Relaxed structures: I4/mmm La2BiO2(103) on P-62m Pd2Si(10-10)

3 cells of La2BiO2(103) on 5 of Pd2Si(10-10), with [3-1-1] along [1-21-6]; the film is strained by +2.8% and −3.2% in the plane and +0.2% along its normal. The learned potential PET-MAD placed the film on the substrate, for up to three pairs of terminations. DFT then relaxed up to 6 Å on each side of the interface, with the rest of the substrate held and the rest of the film rigid, and the same atoms of each slab alone.

The interface (12 Bi, 24 La, 24 O, 90 Pd and 45 Si atoms), relaxed in r2SCAN+rVV10:
195
Lattice="-6.9835 6.4656 0 -10.4752 -6.4656 0 0 0 40.96" pbc="T T F"
Pd -12.221 -4.751 6.663
Pd -8.729 -4.751 6.663
Si -13.966 -3.115 6.725
Si -10.474 -3.115 6.725
Si -6.982 -3.115 6.725
Pd -12.221 1.715 6.663
Pd -8.729 1.715 6.663
Pd -5.238 1.715 6.663
Si -10.474 3.35 6.725
Si -6.982 3.35 6.725
Pd -13.965 -0.562 6.987
Pd -10.473 -0.562 6.987
Pd -6.982 -0.562 6.987
Pd -3.49 -0.562 6.987
Pd -6.982 5.903 6.987
Pd -12.221 -2.337 8.164
Pd -8.729 -2.337 8.164
Pd -5.237 -2.337 8.164
Pd -8.729 4.128 8.164
Pd -5.237 4.128 8.164
Si -15.711 0.089 8.498
Si -12.219 0.089 8.498
Si -8.727 0.089 8.498
Si -5.236 0.089 8.498
Si -1.744 0.089 8.498
Pd -10.476 -4.45 8.912
Pd -13.967 2.016 8.912
Pd -10.476 2.016 8.912
Pd -6.984 2.016 8.912
Pd -3.492 2.016 8.912
Pd -13.967 -1.308 10.093
Pd -10.475 -1.308 10.093
Pd -6.983 -1.308 10.093
Pd -3.491 -1.308 10.093
Pd -6.983 5.158 10.093
Si -12.218 -3.229 10.412
Si -8.726 -3.229 10.412
Si -5.234 -3.229 10.412
Si -8.726 3.237 10.412
Si -5.234 3.237 10.412
Pd -15.713 0.843 10.768
Pd -12.222 0.843 10.768
Pd -8.73 0.843 10.768
Pd -5.238 0.843 10.768
Pd -1.746 0.843 10.768
Pd -10.475 -3.922 12.258
Pd -6.984 -3.922 12.258
Pd -12.221 -1.712 12.258
Pd -8.729 -1.712 12.258
Pd -5.238 -1.712 12.258
Si -13.967 0 12.258
Si -10.475 0 12.258
Si -6.984 0 12.258
Si -3.492 0 12.258
Si 0 0 12.258
Pd -10.475 2.544 12.258
Pd -6.984 2.544 12.258
Pd -3.492 2.544 12.258
Pd -8.729 4.753 12.258
Pd -5.238 4.753 12.258
Pd -15.713 0.856 13.741
Pd -12.221 0.856 13.741
Pd -8.729 0.856 13.741
Pd -5.238 0.856 13.741
Pd -1.746 0.856 13.741
Si -12.221 -3.233 14.125
Si -8.729 -3.233 14.125
Si -5.238 -3.233 14.125
Si -8.729 3.233 14.125
Si -5.238 3.233 14.125
Pd -13.967 -1.272 14.461
Pd -10.475 -1.272 14.461
Pd -6.984 -1.272 14.461
Pd -3.492 -1.272 14.461
Pd -6.984 5.194 14.461
Pd -10.475 -4.505 15.655
Pd -13.967 1.961 15.655
Pd -10.475 1.961 15.655
Pd -6.984 1.961 15.655
Pd -3.492 1.961 15.655
Si -15.713 0 15.991
Si -12.221 0 15.991
Si -8.729 0 15.991
Si -5.238 0 15.991
Si -1.746 0 15.991
Pd -12.221 -2.377 16.375
Pd -8.729 -2.377 16.375
Pd -5.238 -2.377 16.375
Pd -8.729 4.089 16.375
Pd -5.238 4.089 16.375
Pd -12.185 -4.881 17.848
Si -6.99 -3.289 17.814
Pd -13.924 -0.655 17.823
Pd -10.514 -0.703 17.844
Pd -6.977 -0.672 17.815
Pd -3.47 -0.688 17.836
Pd -5.197 1.533 17.815
Si -7.008 3.223 17.823
Pd -7.034 5.767 17.816
Pd -8.828 -4.967 17.858
Si -13.942 -3.187 17.852
Si -10.484 -3.178 17.88
Pd -12.17 1.529 17.872
Pd -8.774 1.526 17.874
Si -10.456 3.24 17.9
Pd -5.25 4.131 19.228
Pd -8.701 -2.366 19.273
Pd -5.241 -2.393 19.301
Pd -8.728 4.114 19.434
Pd -12.233 -2.419 19.503
Si -1.752 -0.034 19.532
Si -8.609 0.035 19.72
Si -5.3 -0.017 19.674
Si -15.921 0.04 19.845
Si -12.2 -0.007 19.773
Pd -14.057 1.797 19.929
Pd -6.904 2.003 19.931
Pd -3.477 1.823 20.035
Pd -10.406 -4.413 20.236
Pd -10.48 1.985 20.214
Pd -10.366 -0.922 21.041
Pd -14.129 -1.126 21.05
Pd -6.972 -1.365 21.216
Si -5.091 3.114 21.365
Si -12.351 -3.7 21.535
Si -8.454 -3.266 21.454
Si -5.466 -3.295 21.563
Pd -3.734 -1.673 21.615
Pd -6.684 4.856 21.57
Si -8.781 3.317 21.712
Pd -1.663 0.38 21.773
Pd -5.295 0.788 21.856
Pd -8.402 0.98 21.896
Pd -12.437 0.882 21.983
Pd -15.652 0.971 22.176
O -12.496 -3.293 23.143
O -9.126 -1.325 23.85
O -5.48 0.772 24.005
Bi -7.015 6.242 24.014
La -13.842 -1.41 24.149
Bi -13.81 2.027 24.136
La -10.297 0.646 24.236
La -10.323 -3.059 24.32
La -6.899 -0.993 24.324
La -6.754 2.724 24.28
Bi -10.164 4.269 24.322
La -3.352 1.221 24.401
O -11.658 -1.224 24.998
O -4.485 3.182 25.016
O -8.076 0.953 25.093
O -14.1 -1.048 26.513
O -10.592 1.034 26.587
O -7.032 3.193 26.608
La -11.868 -0.797 27.31
La -15.293 0.822 27.296
La -11.784 2.95 27.297
La -4.815 3.545 27.341
La -8.283 5.087 27.291
Bi -11.833 -4.267 27.406
La -8.338 1.344 27.359
Bi -8.382 -2.107 27.474
Bi -4.842 0.088 27.517
O -13.07 1.106 28.057
O -9.563 3.251 28.058
O -6.061 5.428 28.055
O -15.521 1.124 29.635
O -12.029 3.279 29.635
O -8.537 5.435 29.635
La -9.749 -3.491 30.36
La -6.257 -1.336 30.36
La -2.765 0.819 30.36
La -13.269 1.405 30.386
La -9.777 3.56 30.386
La -6.286 5.715 30.386
Bi -13.353 -2.057 30.684
Bi -9.861 0.098 30.684
Bi -6.37 2.254 30.684
O -11.025 -5.325 31.165
O -7.533 -3.17 31.165
O -4.041 -1.015 31.165
O -9.871 -3.358 32.8
O -6.379 -1.203 32.8
O -2.888 0.952 32.8
Bi -14.519 -0.255 33.223
Bi -11.028 1.9 33.223
Bi -7.536 4.055 33.223
La -11.144 -5.202 33.437
La -7.652 -3.047 33.437
La -4.161 -0.891 33.437
La -11.048 -1.53 33.693
La -7.556 0.626 33.693
La -4.064 2.781 33.693
O -12.303 -3.391 34.334
O -8.812 -1.236 34.334
O -5.32 0.919 34.334

The strained slab of I4/mmm La2BiO2(103) alone (12 Bi, 24 La and 24 O atoms), relaxed in r2SCAN+rVV10:
60
Lattice="-6.9835 6.4656 0 -10.4752 -6.4656 0 0 0 24" pbc="T T F"
O -12.613 -3.28 6.588
O -9.145 -1.174 6.603
O -5.612 0.917 6.618
Bi -9.873 4.426 7.216
Bi -7.106 6.262 7.209
La -10.423 -3.006 7.269
La -13.813 -1.41 7.335
La -6.934 -0.89 7.273
La -10.312 0.731 7.337
La -3.406 1.321 7.256
Bi -13.755 2.134 7.375
La -6.794 2.807 7.369
O -11.585 -1.112 8.06
O -8.092 0.984 8.091
O -4.581 3.198 8.073
O -14.042 -1.09 9.627
O -10.546 1.072 9.622
O -7.022 3.17 9.675
La -15.272 0.835 10.317
La -11.78 2.993 10.312
La -8.275 5.116 10.322
La -11.834 -0.738 10.403
La -8.337 1.385 10.431
La -4.827 3.55 10.425
Bi -11.828 -4.182 10.516
Bi -8.405 -2.057 10.523
Bi -4.869 0.101 10.51
O -13.039 1.127 11.134
O -9.547 3.259 11.139
O -6.038 5.424 11.134
O -15.514 1.155 12.688
O -12.023 3.31 12.688
O -8.531 5.466 12.688
La -9.743 -3.46 13.413
La -6.251 -1.305 13.413
La -2.759 0.85 13.413
La -13.263 1.436 13.44
La -9.771 3.591 13.44
La -6.28 5.746 13.44
Bi -13.347 -2.026 13.738
Bi -9.855 0.129 13.738
Bi -6.363 2.285 13.738
O -11.019 -5.294 14.218
O -7.527 -3.139 14.218
O -4.035 -0.984 14.218
O -9.865 -3.327 15.854
O -6.373 -1.172 15.854
O -2.882 0.983 15.854
Bi -14.513 -0.224 16.276
Bi -11.021 1.931 16.276
Bi -7.53 4.086 16.276
La -11.138 -5.171 16.49
La -7.646 -3.016 16.49
La -4.154 -0.86 16.49
La -11.042 -1.499 16.747
La -7.55 0.657 16.747
La -4.058 2.812 16.747
O -12.297 -3.36 17.387
O -8.805 -1.205 17.387
O -5.314 0.95 17.387

The interface (12 Bi, 24 La, 24 O, 90 Pd and 45 Si atoms), relaxed in r2SCAN+rVV10:
195
Lattice="-6.9835 6.4656 0 -10.4752 -6.4656 0 0 0 40.96" pbc="T T F"
Pd -13.97 -1.686 6.554
Pd -10.479 -1.686 6.554
Pd -6.987 -1.686 6.554
Pd -3.495 -1.686 6.554
Pd -6.987 4.78 6.554
Si -12.222 -3.296 6.814
Si -8.73 -3.296 6.814
Si -12.222 3.169 6.814
Si -8.73 3.169 6.814
Si -5.239 3.169 6.814
Pd -15.715 0.768 7.029
Pd -12.224 0.768 7.029
Pd -8.732 0.768 7.029
Pd -5.24 0.768 7.029
Pd -1.748 0.768 7.029
Pd -10.477 -3.973 8.517
Pd -6.985 -3.973 8.517
Si -13.969 -0.01 8.497
Si -10.478 -0.01 8.497
Si -6.986 -0.01 8.497
Si -3.494 -0.01 8.497
Pd -10.477 2.493 8.517
Pd -6.985 2.493 8.517
Pd -3.493 2.493 8.517
Si -6.986 6.455 8.497
Pd -12.223 -1.694 8.684
Pd -8.732 -1.694 8.684
Pd -5.24 -1.694 8.684
Pd -8.732 4.771 8.684
Pd -5.24 4.771 8.684
Pd -15.715 0.859 10.031
Pd -12.223 0.859 10.031
Pd -8.731 0.859 10.031
Pd -5.239 0.859 10.031
Pd -1.748 0.859 10.031
Si -12.214 -3.258 10.455
Si -8.722 -3.258 10.455
Si -12.214 3.208 10.455
Si -8.722 3.208 10.455
Si -5.23 3.208 10.455
Pd -13.968 -1.218 10.823
Pd -10.476 -1.218 10.823
Pd -6.984 -1.218 10.823
Pd -3.492 -1.218 10.823
Pd -6.984 5.247 10.823
Pd -10.475 -4.505 11.947
Pd -13.967 1.961 11.947
Pd -10.475 1.961 11.947
Pd -6.984 1.961 11.947
Pd -3.492 1.961 11.947
Si -15.713 0 12.284
Si -12.221 0 12.284
Si -8.729 0 12.284
Si -5.238 0 12.284
Si -1.746 0 12.284
Pd -12.221 -2.377 12.667
Pd -8.729 -2.377 12.667
Pd -5.238 -2.377 12.667
Pd -8.729 4.089 12.667
Pd -5.238 4.089 12.667
Pd -8.729 -4.945 14.15
Si -10.475 -3.233 14.15
Si -6.983 -3.233 14.15
Pd -13.967 -0.689 14.15
Pd -10.475 -0.689 14.15
Pd -6.984 -0.689 14.15
Pd -3.492 -0.689 14.15
Pd -12.221 1.52 14.15
Pd -8.729 1.52 14.15
Pd -5.238 1.52 14.15
Pd -1.746 1.52 14.15
Si -10.475 3.233 14.15
Si -6.983 3.233 14.15
Si -3.492 3.233 14.15
Pd -6.984 5.777 14.15
Pd -12.221 -2.377 15.633
Pd -8.729 -2.377 15.633
Pd -5.238 -2.377 15.633
Pd -8.729 4.089 15.633
Pd -5.238 4.089 15.633
Si -15.713 0 16.017
Si -12.221 0 16.017
Si -8.729 0 16.017
Si -5.238 0 16.017
Si -1.746 0 16.017
Pd -10.475 -4.505 16.353
Pd -13.967 1.961 16.353
Pd -10.475 1.961 16.353
Pd -6.984 1.961 16.353
Pd -3.492 1.961 16.353
Pd -10.494 -1.103 17.414
Pd -13.946 -1.211 17.486
Pd -6.973 -1.17 17.482
Pd -3.551 -1.229 17.489
Pd -6.949 5.3 17.48
Si -12.241 -3.256 17.835
Si -8.689 -3.266 17.82
Si -8.73 3.207 17.828
Si -5.173 3.212 17.849
Si -5.235 -3.225 17.873
Pd -15.631 0.876 18.301
Pd -12.285 0.901 18.298
Pd -8.728 0.891 18.321
Pd -5.211 0.867 18.311
Pd -1.807 0.865 18.261
Pd -12.174 -1.718 19.621
Pd -8.781 -1.69 19.568
Pd -8.764 4.788 19.552
Pd -10.459 -3.989 19.673
Pd -5.303 -1.702 19.706
Si -17.404 -0.048 19.711
Pd -6.932 2.494 19.736
Pd -5.16 4.74 19.653
Si -10.483 0.009 19.75
Si -6.999 0.025 19.832
Pd -10.544 2.534 19.812
Si -13.975 -0.02 19.894
Si -3.555 -0.039 19.855
Pd -3.506 2.481 19.886
Pd -6.973 -3.966 19.996
Pd -12.166 0.735 21.246
Pd -1.672 0.705 21.17
Si -8.837 -3.28 21.346
Si -8.708 3.139 21.291
Pd -15.771 0.747 21.371
Pd -8.842 0.813 21.367
Pd -5.25 0.76 21.429
Si -12.133 -3.397 21.47
Si -5.216 3.17 21.646
Si -5.399 -3.283 21.744
Pd -7.002 4.747 21.661
Pd -13.837 -1.69 21.811
Pd -3.484 -1.74 21.786
Pd -7.126 -1.518 21.788
Pd -10.476 -1.622 21.886
O -5.879 -3.59 23.369
O -9.567 -5.575 23.727
O -2.798 -1.278 23.886
Bi -8.123 -0.167 23.968
Bi -12.047 -2.516 24.138
La -1.349 0.5 24.182
Bi -5.232 1.689 24.211
La -8.268 -3.874 24.335
La -15.45 -1.073 24.314
La -11.764 0.911 24.272
La -8.465 3.289 24.386
La -4.866 -1.676 24.579
O -14.013 0.748 25.046
O -7.183 5.101 25.147
O -10.653 2.802 25.163
O -15.098 -1.526 26.635
O -11.578 0.554 26.608
O -8.155 2.811 26.709
La -3.421 3.014 27.338
La -10.375 -1.324 27.354
La -13.817 0.305 27.378
La -6.914 0.906 27.353
La -6.872 4.666 27.435
Bi -10.302 -4.821 27.45
Bi -6.879 -2.691 27.483
La -10.379 2.443 27.459
Bi -3.357 -0.555 27.568
O -12.612 -1.612 28.095
O -9.129 0.541 28.106
O -5.635 2.738 28.113
O -10.15 -1.619 29.683
O -6.659 0.537 29.683
O -3.167 2.692 29.683
La -8.939 -3.469 30.409
La -12.402 -1.899 30.435
La -5.447 -1.313 30.409
La -8.91 0.256 30.435
La -1.955 0.842 30.409
La -5.418 2.411 30.435
Bi -15.81 -0.593 30.733
Bi -12.318 1.562 30.733
Bi -8.826 3.718 30.733
O -11.154 -3.79 31.213
O -7.663 -1.635 31.213
O -4.171 0.52 31.213
O -8.816 -3.601 32.849
O -5.325 -1.446 32.849
O -1.833 0.709 32.849
Bi -14.643 -2.394 33.272
Bi -11.152 -0.239 33.272
Bi -7.66 1.916 33.272
La -11.035 -3.913 33.485
La -7.543 -1.758 33.485
La -4.052 0.397 33.485
La -14.623 1.035 33.742
La -11.132 3.19 33.742
La -7.64 5.346 33.742
O -9.876 -5.724 34.382
O -6.384 -3.569 34.382
O -2.893 -1.414 34.382

The interface (12 Bi, 24 La, 24 O, 90 Pd and 45 Si atoms), relaxed in r2SCAN+rVV10:
195
Lattice="-6.9835 6.4656 0 -10.4752 -6.4656 0 0 0 43.2" pbc="T T F"
Pd -12.226 -2.393 7.6
Pd -8.734 -2.393 7.6
Pd -5.242 -2.393 7.6
Pd -8.734 4.073 7.6
Pd -5.242 4.073 7.6
Si -15.712 -0.017 8.02
Si -12.22 -0.017 8.02
Si -8.729 -0.017 8.02
Si -5.237 -0.017 8.02
Si -1.745 -0.017 8.02
Pd -10.476 -4.671 8.269
Pd -13.968 1.794 8.269
Pd -10.476 1.794 8.269
Pd -6.984 1.794 8.269
Pd -3.492 1.794 8.269
Pd -13.968 -1.187 9.435
Pd -10.476 -1.187 9.435
Pd -6.984 -1.187 9.435
Pd -3.492 -1.187 9.435
Pd -6.984 5.278 9.435
Si -12.215 -3.221 9.737
Si -8.723 -3.221 9.737
Si -5.232 -3.221 9.737
Si -8.723 3.245 9.737
Si -5.232 3.245 9.737
Pd -15.714 0.9 10.254
Pd -12.222 0.9 10.254
Pd -8.73 0.9 10.254
Pd -5.239 0.9 10.254
Pd -1.747 0.9 10.254
Pd -12.221 -1.714 11.623
Pd -8.729 -1.714 11.623
Pd -5.237 -1.714 11.623
Pd -8.729 4.751 11.623
Pd -5.237 4.751 11.623
Pd -10.476 -3.885 11.706
Pd -6.984 -3.885 11.706
Si -13.967 -0.007 11.682
Si -10.476 -0.007 11.682
Si -6.984 -0.007 11.682
Si -3.492 -0.007 11.682
Pd -10.476 2.581 11.706
Pd -6.984 2.581 11.706
Pd -3.492 2.581 11.706
Si -6.984 6.459 11.682
Pd -15.713 0.856 13.131
Pd -12.221 0.856 13.131
Pd -8.729 0.856 13.131
Pd -5.238 0.856 13.131
Pd -1.746 0.856 13.131
Si -12.221 -3.233 13.514
Si -8.729 -3.233 13.514
Si -5.238 -3.233 13.514
Si -8.729 3.233 13.514
Si -5.238 3.233 13.514
Pd -13.967 -1.272 13.851
Pd -10.475 -1.272 13.851
Pd -6.984 -1.272 13.851
Pd -3.492 -1.272 13.851
Pd -6.984 5.194 13.851
Pd -10.475 -4.505 15.044
Pd -13.967 1.961 15.044
Pd -10.475 1.961 15.044
Pd -6.984 1.961 15.044
Pd -3.492 1.961 15.044
Si -15.713 0 15.38
Si -12.221 0 15.38
Si -8.729 0 15.38
Si -5.238 0 15.38
Si -1.746 0 15.38
Pd -12.221 -2.377 15.764
Pd -8.729 -2.377 15.764
Pd -5.238 -2.377 15.764
Pd -8.729 4.089 15.764
Pd -5.238 4.089 15.764
Pd -8.729 -4.945 17.247
Si -10.475 -3.233 17.247
Si -6.983 -3.233 17.247
Pd -13.967 -0.689 17.247
Pd -10.475 -0.689 17.247
Pd -6.984 -0.689 17.247
Pd -3.492 -0.689 17.247
Pd -12.221 1.52 17.247
Pd -8.729 1.52 17.247
Pd -5.238 1.52 17.247
Pd -1.746 1.52 17.247
Si -10.475 3.233 17.247
Si -6.983 3.233 17.247
Si -3.492 3.233 17.247
Pd -6.984 5.777 17.247
Pd -8.716 -2.408 18.741
Pd -12.223 -2.404 18.757
Pd -5.255 -2.391 18.756
Pd -8.742 4.05 18.754
Pd -5.216 4.095 18.754
Si -15.653 0.016 19.124
Si -12.25 -0.015 19.1
Si -8.709 -0.023 19.067
Si -5.272 0.016 19.112
Si -1.766 -0.008 19.078
Pd -13.953 1.865 19.407
Pd -10.517 1.888 19.402
Pd -6.937 1.872 19.411
Pd -3.537 1.913 19.386
Pd -10.428 -4.55 19.504
Pd -6.979 5.348 20.511
Pd -10.457 -1.232 20.608
Pd -6.994 -1.111 20.593
Pd -3.539 -1.134 20.567
Pd -13.915 -1.276 20.732
Si -12.228 -3.146 21.05
Si -8.802 -3.134 21.031
Si -11.977 3.321 21.03
Si -8.994 3.335 21.006
Si -5.065 3.347 21.036
Pd -8.779 0.923 21.303
Pd -1.858 0.957 21.329
Pd -12.221 0.866 21.392
Pd -5.165 0.957 21.426
Pd -15.57 0.874 21.458
Pd -6.903 -3.646 22.327
Pd -7.054 2.785 22.273
Si -10.513 -6.346 22.548
Pd -10.43 -3.92 22.691
Si -10.438 0.05 22.683
Si -7.009 0.272 22.749
Pd -10.514 2.606 22.787
Pd -3.463 2.702 22.794
Pd -8.801 4.985 22.807
Pd -15.771 -1.525 22.935
Pd -5.272 -1.471 22.889
Pd -12.108 -1.624 22.963
Pd -8.708 -1.557 22.981
Si -13.851 0.097 22.977
Si -3.498 0.215 23.017
O -13.547 0.477 24.604
O -9.838 2.393 25.028
O -6.136 4.604 25.102
Bi -11.371 -2.994 25.24
Bi -7.297 -0.605 25.365
La -7.579 2.828 25.354
La -7.669 -4.031 25.454
Bi -3.697 1.645 25.531
La -3.966 -2.081 25.554
La -0.497 0.023 25.62
La -11.171 0.72 25.627
La -14.566 -1.448 25.811
O -12.41 2.577 26.274
O -15.769 0.544 26.367
O -8.74 4.671 26.377
O -7.869 -3.671 27.797
O -4.331 -1.622 27.872
O -0.791 0.504 27.943
La -12.518 -4.058 28.601
La -5.633 -3.442 28.601
La -9.065 -1.809 28.593
La -5.533 0.306 28.578
La -9.047 -5.571 28.67
Bi -12.578 -0.448 28.739
Bi -9.152 1.677 28.702
La -9.064 5.115 28.669
Bi -5.592 3.88 28.799
O -10.3 -3.683 29.343
O -6.828 -1.529 29.331
O -3.318 0.572 29.36
O -12.778 -3.682 30.924
O -9.286 -1.527 30.924
O -5.794 0.628 30.924
La -13.989 -1.832 31.649
La -10.498 0.323 31.649
La -7.006 2.478 31.649
La -10.526 -3.402 31.676
La -7.034 -1.246 31.676
La -3.543 0.909 31.676
Bi -14.102 1.757 31.974
Bi -10.61 3.913 31.974
Bi -7.118 6.068 31.974
O -11.774 -1.511 32.454
O -8.282 0.644 32.454
O -4.79 2.799 32.454
O -14.112 -1.7 34.09
O -10.62 0.456 34.09
O -7.128 2.611 34.09
Bi -11.776 -5.062 34.513
Bi -8.284 -2.907 34.513
Bi -4.793 -0.752 34.513
La -11.893 -1.388 34.726
La -8.401 0.768 34.726
La -4.909 2.923 34.726
La -15.288 0.129 34.983
La -11.796 2.285 34.983
La -8.305 4.44 34.983
O -13.052 0.423 35.623
O -9.56 2.578 35.623
O -6.068 4.733 35.623
